Relaxed structures: P63/mmc Mg(0001) on P-6m2 WN(10-12)

7 cells of Mg(0001) on 4 of WN(10-12), with [1-100] along [1-210]; the film is strained by +4.6% and +3.9% in the plane and −2.0% along its normal. The learned potential PET-MAD placed the film on the substrate, for up to three pairs of terminations. DFT then relaxed up to 6 Å on each side of the interface, with the rest of the substrate held and the rest of the film rigid, and the same atoms of each slab alone.

The interface (Mg35N40W40), relaxed in r2SCAN+rVV10:
115
Lattice="-5.6898 0 0 -2.8449 -11.4226 0 0 0 38.4" pbc="T T F"
N -5.688 -6.648 7.197
N -2.844 -6.648 7.197
N -5.688 -0.937 7.197
N -2.844 -0.937 7.197
W -7.109 -7.772 7.93
W -4.264 -7.772 7.93
W -4.264 -2.06 7.93
W -1.419 -2.06 7.93
N -7.111 -9.868 8.359
N -4.266 -9.868 8.359
N -4.266 -4.157 8.359
N -1.421 -4.157 8.359
W -5.688 -11.269 8.986
W -2.843 -11.269 8.986
W -5.688 -5.557 8.986
W -2.843 -5.557 8.986
N -5.686 -7.759 9.56
N -2.841 -7.759 9.56
N -5.686 -2.048 9.56
N -2.841 -2.048 9.56
W -7.109 -9.194 10.331
W -4.265 -9.194 10.331
W -4.265 -3.483 10.331
W -1.42 -3.483 10.331
N -7.112 -11.304 10.665
N -4.268 -11.304 10.665
N -4.268 -5.593 10.665
N -1.423 -5.593 10.665
W -5.689 -7.015 11.535
W -2.844 -7.015 11.535
W -5.689 -1.304 11.535
W -2.844 -1.304 11.535
N -5.69 -9.19 11.952
N -2.845 -9.19 11.952
N -5.69 -3.479 11.952
N -2.845 -3.479 11.952
W -7.112 -10.628 12.773
W -4.267 -10.628 12.773
W -4.267 -4.917 12.773
W -1.422 -4.917 12.773
N -7.112 -7.064 13.188
N -4.267 -7.064 13.188
N -4.267 -1.353 13.188
N -1.422 -1.353 13.188
W -5.678 -8.488 14.008
W -2.857 -8.488 14.005
W -5.667 -2.771 14.014
W -2.865 -2.769 14.016
N -5.692 -10.674 14.468
N -2.853 -10.672 14.468
N -5.69 -4.953 14.463
N -2.854 -4.949 14.458
W -7.118 -6.387 15.236
W -4.268 -6.397 15.249
W -4.273 -0.689 15.256
W -1.425 -0.684 15.262
N -7.115 -8.538 15.631
N -1.425 -2.831 15.644
N -4.268 -8.522 15.659
N -4.269 -2.806 15.698
W -5.697 -9.929 16.528
W -2.843 -9.925 16.532
W -5.687 -4.217 16.534
W -2.856 -4.216 16.534
N -5.685 -6.396 16.878
N -2.86 -6.389 16.876
N -5.684 -0.691 16.909
N -2.861 -0.685 16.906
W -7.119 -7.78 17.675
W -1.43 -2.09 17.708
W -4.278 -7.786 17.767
W -4.276 -2.08 17.795
N -7.112 -9.831 18.146
N -4.273 -9.846 18.095
N -1.427 -4.159 18.09
N -4.272 -4.145 18.147
W -5.671 -11.367 18.915
W -2.838 -11.356 18.91
W -5.677 -5.68 18.907
W -2.828 -5.687 18.908
Mg -7.085 -8.823 20.422
Mg -1.438 -1.993 20.684
Mg -4.278 -3.946 20.895
Mg -4.28 -7.093 20.989
Mg -4.285 -10.375 21.242
Mg -4.264 -0.62 21.246
Mg -1.421 -5.49 21.343
Mg -5.392 -8.689 23.544
Mg -2.515 -7.161 23.62
Mg -2.526 -3.753 23.583
Mg -5.393 -2.267 23.553
Mg -8.145 -10.347 23.661
Mg -5.262 -5.483 23.686
Mg -2.448 -0.582 23.683
Mg -4.368 -10.361 26.152
Mg -7.213 -8.729 26.152
Mg -4.368 -7.097 26.152
Mg -1.523 -5.466 26.152
Mg -4.368 -3.834 26.152
Mg -1.523 -2.202 26.152
Mg -4.368 -0.57 26.152
Mg -8.16 -10.366 28.714
Mg -5.316 -8.735 28.714
Mg -2.471 -7.103 28.714
Mg -5.316 -5.471 28.714
Mg -2.471 -3.839 28.714
Mg -5.316 -2.207 28.714
Mg -2.471 -0.576 28.714
Mg -4.367 -10.362 31.276
Mg -7.212 -8.73 31.276
Mg -4.367 -7.099 31.276
Mg -1.522 -5.467 31.276
Mg -4.367 -3.835 31.276
Mg -1.522 -2.203 31.276
Mg -4.367 -0.572 31.276

The strained slab of P63/mmc Mg(0001) alone (Mg35), relaxed in r2SCAN+rVV10:
35
Lattice="-5.6898 0 0 -2.8449 -11.4226 0 0 0 24" pbc="T T F"
Mg -4.361 -10.345 6.893
Mg -7.204 -8.712 6.896
Mg -4.359 -7.082 6.894
Mg -1.515 -5.448 6.896
Mg -4.358 -3.817 6.892
Mg -1.514 -2.185 6.897
Mg -4.36 -0.553 6.894
Mg -8.158 -10.344 9.447
Mg -5.314 -8.711 9.446
Mg -2.47 -7.08 9.448
Mg -5.316 -5.447 9.445
Mg -2.469 -3.816 9.448
Mg -5.311 -2.183 9.446
Mg -2.466 -0.551 9.448
Mg -4.36 -10.343 11.983
Mg -7.205 -8.711 11.983
Mg -4.36 -7.08 11.983
Mg -1.515 -5.448 11.983
Mg -4.36 -3.816 11.983
Mg -1.515 -2.184 11.983
Mg -4.36 -0.552 11.983
Mg -8.152 -10.349 14.545
Mg -5.307 -8.717 14.545
Mg -2.462 -7.085 14.545
Mg -5.307 -5.453 14.545
Mg -2.462 -3.821 14.545
Mg -5.307 -2.19 14.545
Mg -2.462 -0.558 14.545
Mg -4.359 -10.345 17.108
Mg -7.204 -8.713 17.108
Mg -4.359 -7.081 17.108
Mg -1.514 -5.449 17.108
Mg -4.359 -3.817 17.108
Mg -1.514 -2.186 17.108
Mg -4.359 -0.554 17.108
